Relaxed structures: Fm-3m Au(110) on Pmn21 Cu2HgSiS4(010)

8 cells of Au(110) on 2 of Cu2HgSiS4(010), with [1-12] along [101]; the film is strained by +1.9% and −2.8% in the plane and +1.0% along its normal. The learned potential PET-MAD placed the film on the substrate, for up to three pairs of terminations. DFT then relaxed up to 6 Å on each side of the interface, with the rest of the substrate held and the rest of the film rigid, and the same atoms of each slab alone.

The interface (Au64Cu32Hg16S64Si16), relaxed in r2SCAN+rVV10:
192
Lattice="6.249 7.58 0 -6.249 7.58 0 0 0 50.4" pbc="T T F"
S -0.88 1.705 7.26
S -0.885 5.898 7.251
S -0.88 9.285 7.26
S -0.885 13.478 7.251
S -4.212 7.587 7.891
S 2.037 7.587 7.891
Cu -2.955 5.772 8.017
Cu 3.294 5.772 8.017
Cu -2.951 9.397 8.024
Cu 3.298 9.397 8.024
Si -0.083 7.589 8.261
Si 6.166 7.589 8.261
Hg -0.064 3.809 8.437
Hg -0.064 11.389 8.437
S 2.499 3.794 8.653
S 2.499 11.374 8.653
Hg -3.072 7.584 10.348
Hg 3.177 7.584 10.348
S -0.523 7.581 10.385
S 5.726 7.581 10.385
Si 3.098 3.795 10.711
Si 3.098 11.375 10.711
S -1.022 3.791 10.869
S -1.022 11.371 10.869
Cu 0.001 1.874 11.568
Cu 0.004 5.706 11.565
Cu 0.001 9.454 11.568
Cu 0.004 13.286 11.565
S -3.97 5.523 11.678
S 2.279 5.523 11.678
S -3.974 9.649 11.678
S 2.275 9.649 11.678
S -0.848 1.689 13.703
S -0.848 5.891 13.703
S -0.848 9.269 13.703
S -0.848 13.471 13.703
Cu -3.117 5.671 13.8
Cu 3.132 5.671 13.8
Cu -3.117 9.489 13.8
Cu 3.132 9.489 13.8
S -4.143 7.58 14.531
S 2.106 7.58 14.531
Si -0.024 7.58 14.728
Si 6.225 7.58 14.728
Hg 0.042 3.79 14.912
Hg 0.042 11.37 14.912
S 2.578 3.79 14.981
S 2.577 11.37 14.981
S -0.547 7.58 16.81
S 5.702 7.58 16.81
Hg -3.083 7.58 16.879
Hg 3.166 7.58 16.879
Si 3.1 3.79 17.063
Si 3.1 11.37 17.063
S -1.019 3.79 17.26
S -1.019 11.37 17.26
Cu 0.008 1.881 17.991
Cu 0.008 5.699 17.991
Cu 0.008 9.461 17.991
Cu 0.008 13.279 17.991
S -3.972 5.479 18.088
S 2.277 5.479 18.088
S -3.972 9.681 18.088
S 2.277 9.681 18.088
S -0.848 1.689 20.123
S -0.848 5.891 20.123
S -0.848 9.269 20.123
S -0.848 13.471 20.123
Cu -3.117 5.671 20.22
Cu 3.132 5.671 20.22
Cu -3.117 9.489 20.22
Cu 3.132 9.489 20.22
S -4.143 7.58 20.951
S 2.106 7.58 20.951
Si -0.024 7.58 21.148
Si 6.225 7.58 21.148
Hg 0.042 3.79 21.332
Hg 0.042 11.37 21.332
S 2.578 3.79 21.401
S 2.577 11.37 21.401
S -0.547 7.58 23.23
S 5.702 7.58 23.23
Hg -3.083 7.58 23.299
Hg 3.166 7.58 23.299
Si 3.1 3.79 23.483
Si 3.1 11.37 23.483
S -1.019 3.79 23.68
S -1.019 11.37 23.68
Cu 0.008 1.881 24.411
Cu 0.008 5.699 24.411
Cu 0.008 9.461 24.411
Cu 0.008 13.279 24.411
S -3.972 5.479 24.508
S 2.277 5.479 24.508
S -3.972 9.681 24.508
S 2.277 9.681 24.508
S -0.873 1.678 26.522
S -0.857 13.438 26.523
Cu -3.055 5.662 26.614
Cu 3.119 5.758 26.639
S -0.787 5.863 26.559
S -0.794 9.262 26.571
Cu -3.066 9.48 26.627
Cu 3.108 9.432 26.65
S -4.172 7.562 27.205
Si 6.206 7.558 27.534
Si 0.053 7.557 27.568
S 2.173 7.586 27.595
S 2.632 3.806 27.749
Hg 0.098 3.707 27.75
Hg 0.03 11.392 27.812
S 2.583 11.383 27.769
Hg -3.077 7.757 29.488
S -0.605 7.516 29.639
S 5.781 7.622 29.613
Si -3.179 3.92 29.844
Si 3.049 3.774 29.854
S -1.045 3.823 30.081
Hg 3.339 7.776 30.173
S -1.064 11.216 30.198
Cu -0.056 13.165 30.488
S -4.262 9.68 30.634
S -4.047 5.674 30.721
S 2.306 5.485 30.858
Cu 0.019 5.698 30.861
Cu 0.046 9.264 30.854
S 2.228 9.906 30.982
Cu -0.289 2.656 31.872
Au 0.264 7.453 32.915
Au 4.524 8.206 32.946
Au 1.16 4.64 33.037
Au -3.387 6.268 33.002
Au -4.195 9.298 33.044
Au -1.054 13.066 33.003
Au -2.638 3.37 33.063
Au -0.491 10.23 33.145
Au -1.135 5.402 34.373
Au 2.789 6.498 34.351
Au -5.703 7.311 34.368
Au -1.974 8.252 34.392
Au 1.946 9.167 34.412
Au -2.728 11.273 34.429
Au 1.239 12.002 34.407
Au -0.289 2.596 34.463
Au -2.694 3.501 35.914
Au 1.236 4.545 35.909
Au -3.447 6.343 35.868
Au 0.402 7.318 35.888
Au 4.378 8.284 35.901
Au -4.218 9.24 35.876
Au -1.086 13.052 35.91
Au -0.383 10.177 35.953
Au -1.119 5.423 37.344
Au 2.801 6.402 37.336
Au -5.778 7.34 37.339
Au 1.995 9.212 37.344
Au -0.318 2.596 37.352
Au -1.912 8.263 37.352
Au -2.687 11.133 37.359
Au 1.235 12.072 37.356
Au -2.674 3.54 38.819
Au 1.231 4.488 38.819
Au -3.456 6.383 38.819
Au 0.45 7.33 38.819
Au 4.356 8.278 38.819
Au -4.237 9.225 38.819
Au -0.331 10.173 38.819
Au -1.112 13.015 38.819
Au -0.332 2.591 40.258
Au -1.113 5.434 40.258
Au 2.792 6.381 40.258
Au -5.8 7.329 40.258
Au -1.894 8.276 40.258
Au 2.011 9.224 40.258
Au -2.676 11.119 40.258
Au 1.23 12.066 40.258
Au -2.674 3.537 41.833
Au 1.232 4.485 41.833
Au -3.455 6.38 41.833
Au 0.451 7.327 41.833
Au 4.356 8.275 41.833
Au -4.236 9.222 41.833
Au -0.33 10.17 41.833
Au -1.111 13.012 41.833
Au -0.328 2.592 43.129
Au -1.109 5.434 43.129
Au 2.796 6.382 43.129
Au -5.796 7.329 43.129
Au -1.891 8.277 43.129
Au 2.015 9.224 43.129
Au -2.672 11.119 43.129
Au 1.234 12.067 43.129

The strained slab of Fm-3m Au(110) alone (Au64), relaxed in r2SCAN+rVV10:
64
Lattice="6.249 7.58 0 -6.249 7.58 0 0 0 24" pbc="T T F"
Au -2.665 3.534 6.992
Au 1.24 4.481 6.992
Au -3.446 6.376 6.992
Au 0.459 7.324 6.992
Au 4.365 8.271 6.992
Au -4.228 9.219 6.992
Au -0.322 10.166 6.992
Au -1.103 13.009 6.992
Au -0.322 2.586 8.275
Au -1.103 5.429 8.275
Au 2.803 6.376 8.275
Au -5.79 7.324 8.275
Au -1.884 8.271 8.275
Au 2.021 9.219 8.275
Au -2.665 11.114 8.275
Au 1.24 12.061 8.275
Au -2.666 3.533 9.846
Au 1.24 4.481 9.846
Au -3.447 6.376 9.846
Au 0.459 7.323 9.846
Au 4.365 8.271 9.846
Au -4.228 9.218 9.846
Au -0.322 10.166 9.846
Au -1.103 13.008 9.846
Au -0.322 2.586 11.258
Au -1.103 5.428 11.258
Au 2.802 6.375 11.258
Au -5.79 7.323 11.258
Au -1.884 8.271 11.258
Au 2.021 9.218 11.258
Au -2.666 11.113 11.258
Au 1.24 12.061 11.258
Au -2.666 3.532 12.747
Au 1.24 4.48 12.747
Au -3.447 6.375 12.747
Au 0.459 7.322 12.747
Au 4.364 8.27 12.747
Au -4.228 9.217 12.747
Au -0.322 10.165 12.747
Au -1.103 13.007 12.747
Au -0.323 2.583 14.185
Au -1.105 5.426 14.185
Au 2.801 6.373 14.185
Au -5.791 7.321 14.185
Au -1.886 8.268 14.185
Au 2.02 9.216 14.185
Au -2.667 11.111 14.185
Au 1.239 12.058 14.185
Au -2.665 3.529 15.76
Au 1.241 4.477 15.76
Au -3.446 6.372 15.76
Au 0.459 7.319 15.76
Au 4.365 8.267 15.76
Au -4.227 9.214 15.76
Au -0.322 10.162 15.76
Au -1.103 13.004 15.76
Au -0.32 2.584 17.057
Au -1.101 5.426 17.057
Au 2.805 6.374 17.057
Au -5.787 7.321 17.057
Au -1.882 8.269 17.057
Au 2.024 9.216 17.057
Au -2.663 11.111 17.057
Au 1.243 12.059 17.057
